Relaxed point defects in WMo2C3 (P-62m)

Each is one defect in a periodic cell, named by the atoms that it adds and removes. Nearby atoms may have rearranged, and its site needn't be the most stable one. Unless it was free, the lattice is the bulk crystal's, which may come from another functional.

One W vacancy (C36Mo24W11), relaxed in r2SCAN:
71
Lattice="-2.5214 4.3672 -8.4718 2.5214 -4.3672 -8.4718 -5.0428 -8.7344 0" pbc="T T T"
C -3.36 -5.818 -15.543
C -0.885 -1.534 -15.48
W -0.001 0.003 -14.238
W -2.522 -4.368 -14.121
Mo -0.007 -2.92 -14.119
Mo -2.522 -1.466 -14.122
C -3.383 -8.735 -12.731
C -3.359 -5.814 -12.697
C -0.85 -4.365 -12.718
C -3.355 -2.924 -12.708
C -0.829 -1.438 -12.731
C -0.833 1.443 -12.741
Mo -2.536 -10.181 -11.297
Mo -2.525 -7.279 -11.298
Mo -5.032 -5.821 -11.297
W -2.52 -4.367 -11.294
Mo -5.033 -2.916 -11.293
Mo 0 -2.894 -11.297
Mo -2.519 -1.453 -11.298
W -0.001 0.002 -11.322
C -3.375 -8.732 -9.882
C -0.84 -7.283 -9.877
C -3.358 -5.818 -9.877
C -5.793 -4.368 -9.936
C -0.846 -4.367 -9.873
C -3.358 -2.914 -9.877
C 1.636 -2.833 -9.935
C -0.836 -1.443 -9.882
C -3.368 -0.001 -9.877
C -0.834 1.445 -9.878
Mo -2.548 -10.22 -8.472
Mo -2.525 -7.279 -8.472
Mo -5.06 -5.788 -8.472
Mo 0.039 -5.828 -8.472
W -2.521 -4.366 -8.472
Mo -5.058 -2.947 -8.472
Mo 0.04 -2.903 -8.472
Mo -2.519 -1.453 -8.472
W -0.001 0.001 -8.472
Mo -2.544 1.488 -8.472
C -3.375 -8.732 -7.062
C -0.84 -7.283 -7.067
C -3.358 -5.818 -7.067
C -0.846 -4.367 -7.071
C -3.358 -2.914 -7.067
C -0.836 -1.443 -7.062
C -3.368 -0.001 -7.067
C -0.834 1.445 -7.065
C -5.793 -4.368 -7.008
C 1.636 -2.833 -7.009
Mo -5.033 -2.916 -5.65
Mo -2.536 -10.181 -5.646
Mo -2.525 -7.279 -5.646
Mo -5.032 -5.821 -5.647
W -2.52 -4.367 -5.649
Mo 0 -2.894 -5.646
Mo -2.519 -1.453 -5.646
W -0.001 0.002 -5.621
C -3.383 -8.735 -4.212
C -3.359 -5.814 -4.246
C -0.85 -4.365 -4.225
C -3.355 -2.924 -4.236
C -0.829 -1.438 -4.212
C -0.833 1.443 -4.203
W -2.522 -4.368 -2.823
Mo -0.007 -2.92 -2.825
Mo -2.522 -1.466 -2.822
W -0.001 0.003 -2.705
C -0.885 -1.534 -1.464
C -3.36 -5.818 -1.401
W -2.522 -4.367 0

One Mo vacancy (C36Mo23W12), relaxed in r2SCAN:
71
Lattice="-2.5214 4.3672 -8.4718 2.5214 -4.3672 -8.4718 -5.0428 -8.7344 0" pbc="T T T"
C -3.252 -5.822 -15.484
C -0.83 -1.449 -15.538
W -2.513 -4.371 -14.122
Mo 0.002 -2.909 -14.117
W -0.006 -0.008 -14.119
C -3.371 -8.737 -12.678
C -5.872 -7.279 -12.729
C -3.367 -5.814 -12.728
C -0.849 -4.37 -12.707
C -3.36 -2.921 -12.697
C -0.834 -1.445 -12.718
W -5.044 -8.719 -11.297
Mo -2.534 -7.271 -11.297
Mo -5.044 -5.82 -11.317
Mo -0.001 -5.825 -11.294
W -2.525 -4.368 -11.299
Mo -5.034 -2.91 -11.296
Mo 0 -2.92 -11.293
Mo -2.519 -1.456 -11.294
Mo -2.523 -10.188 -11.189
C -3.419 -8.64 -9.931
C -0.836 -7.295 -9.872
C -3.36 -5.811 -9.881
C -5.896 -4.369 -9.877
C -0.855 -4.364 -9.878
C 1.629 -3.008 -9.931
C -3.356 -2.924 -9.878
C -0.829 -1.443 -9.872
C -3.373 0.008 -9.877
C -0.838 1.45 -9.88
W -5.007 -8.719 -8.472
Mo -2.545 -7.303 -8.472
Mo -5.043 -5.822 -8.472
Mo -0.001 -5.823 -8.472
W -2.525 -4.367 -8.472
W 2.494 -4.342 -8.472
Mo -5.056 -2.881 -8.472
Mo 0.032 -2.917 -8.472
Mo -2.521 -1.455 -8.472
W -5.049 -0.036 -8.472
Mo -2.52 1.459 -8.472
C -0.836 -7.295 -7.071
C -3.36 -5.811 -7.062
C -5.896 -4.369 -7.067
C -0.855 -4.364 -7.066
C -3.356 -2.924 -7.066
C -0.829 -1.443 -7.071
C -3.373 0.008 -7.067
C -0.838 1.45 -7.063
C -3.419 -8.64 -7.013
C 1.629 -3.008 -7.013
Mo -2.523 -10.188 -5.755
Mo 0 -2.92 -5.651
W -5.044 -8.719 -5.646
Mo -2.534 -7.271 -5.647
Mo -5.044 -5.82 -5.626
Mo -0.001 -5.825 -5.65
W -2.525 -4.368 -5.645
Mo -5.034 -2.91 -5.648
Mo -2.519 -1.456 -5.65
C -3.371 -8.737 -4.266
C -5.872 -7.279 -4.215
C -3.367 -5.814 -4.215
C -0.849 -4.37 -4.236
C -3.36 -2.921 -4.246
C -0.834 -1.445 -4.226
W -2.513 -4.371 -2.822
Mo 0.002 -2.909 -2.827
W -0.006 -0.008 -2.825
C -3.252 -5.822 -1.459
C -0.83 -1.449 -1.405

One C vacancy (C35Mo24W12), relaxed in r2SCAN:
71
Lattice="-2.5214 4.3672 -8.4718 2.5214 -4.3672 -8.4718 -5.0428 -8.7344 0" pbc="T T T"
C -3.346 -5.838 -15.532
C -0.805 -1.425 -15.532
Mo -2.519 -7.273 -14.095
Mo -5.034 -5.833 -14.122
W -2.518 -4.364 -14.122
W -0.009 0 -14.091
C -3.372 -8.737 -12.727
C -3.346 -5.812 -12.71
C -0.849 -4.36 -12.708
C -3.356 -2.919 -12.708
C -0.843 -1.439 -12.711
C -0.842 1.438 -12.709
W -5.039 -8.737 -11.289
Mo -2.521 -7.284 -11.292
Mo -5.042 -5.825 -11.294
Mo -0.002 -5.819 -11.296
W -2.523 -4.364 -11.302
Mo -0.002 -2.909 -11.29
Mo -2.523 -1.452 -11.295
C -3.368 -8.742 -9.885
C -5.869 -7.292 -9.881
C -0.835 -7.286 -9.883
C -3.358 -5.822 -9.881
C -5.894 -4.37 -9.865
C -0.859 -4.365 -9.884
C -3.359 -2.912 -9.879
C 1.679 -2.929 -9.883
C -0.836 -1.446 -9.883
C -3.37 0.007 -9.883
Mo -2.512 -10.2 -8.47
W -5.039 -8.737 -8.469
Mo -2.52 -7.281 -8.469
Mo -5.039 -5.831 -8.496
Mo -0.001 -5.82 -8.47
W -2.532 -4.366 -8.47
Mo -5.04 -2.906 -8.497
Mo -0.001 -2.913 -8.469
Mo -2.521 -1.453 -8.47
W -5.04 0.003 -8.469
Mo -2.514 1.466 -8.471
C -3.326 -11.676 -7.06
C -3.368 -8.739 -7.06
C -5.868 -7.263 -7.06
C -0.834 -7.286 -7.06
C -3.385 -5.804 -7.06
C -0.857 -4.367 -7.06
C -3.385 -2.929 -7.06
C -0.834 -1.448 -7.06
C -3.369 0.005 -7.06
W -5.039 -8.737 -5.651
Mo -2.52 -7.281 -5.651
Mo -0.001 -2.913 -5.651
Mo -5.039 -5.831 -5.624
Mo -0.001 -5.82 -5.649
W -2.532 -4.366 -5.649
Mo -2.521 -1.453 -5.65
Mo -2.514 1.466 -5.649
C -3.368 -8.742 -4.235
C -5.869 -7.292 -4.239
C -3.358 -5.822 -4.238
C -0.859 -4.365 -4.236
C -3.359 -2.912 -4.241
C -0.836 -1.446 -4.237
W -5.039 -8.737 -2.83
Mo -2.521 -7.284 -2.828
Mo -5.042 -5.825 -2.825
W -2.523 -4.364 -2.818
Mo -0.002 -2.909 -2.829
C -3.346 -5.812 -1.409
C -0.843 -1.439 -1.409
W -0.009 0 -0.029
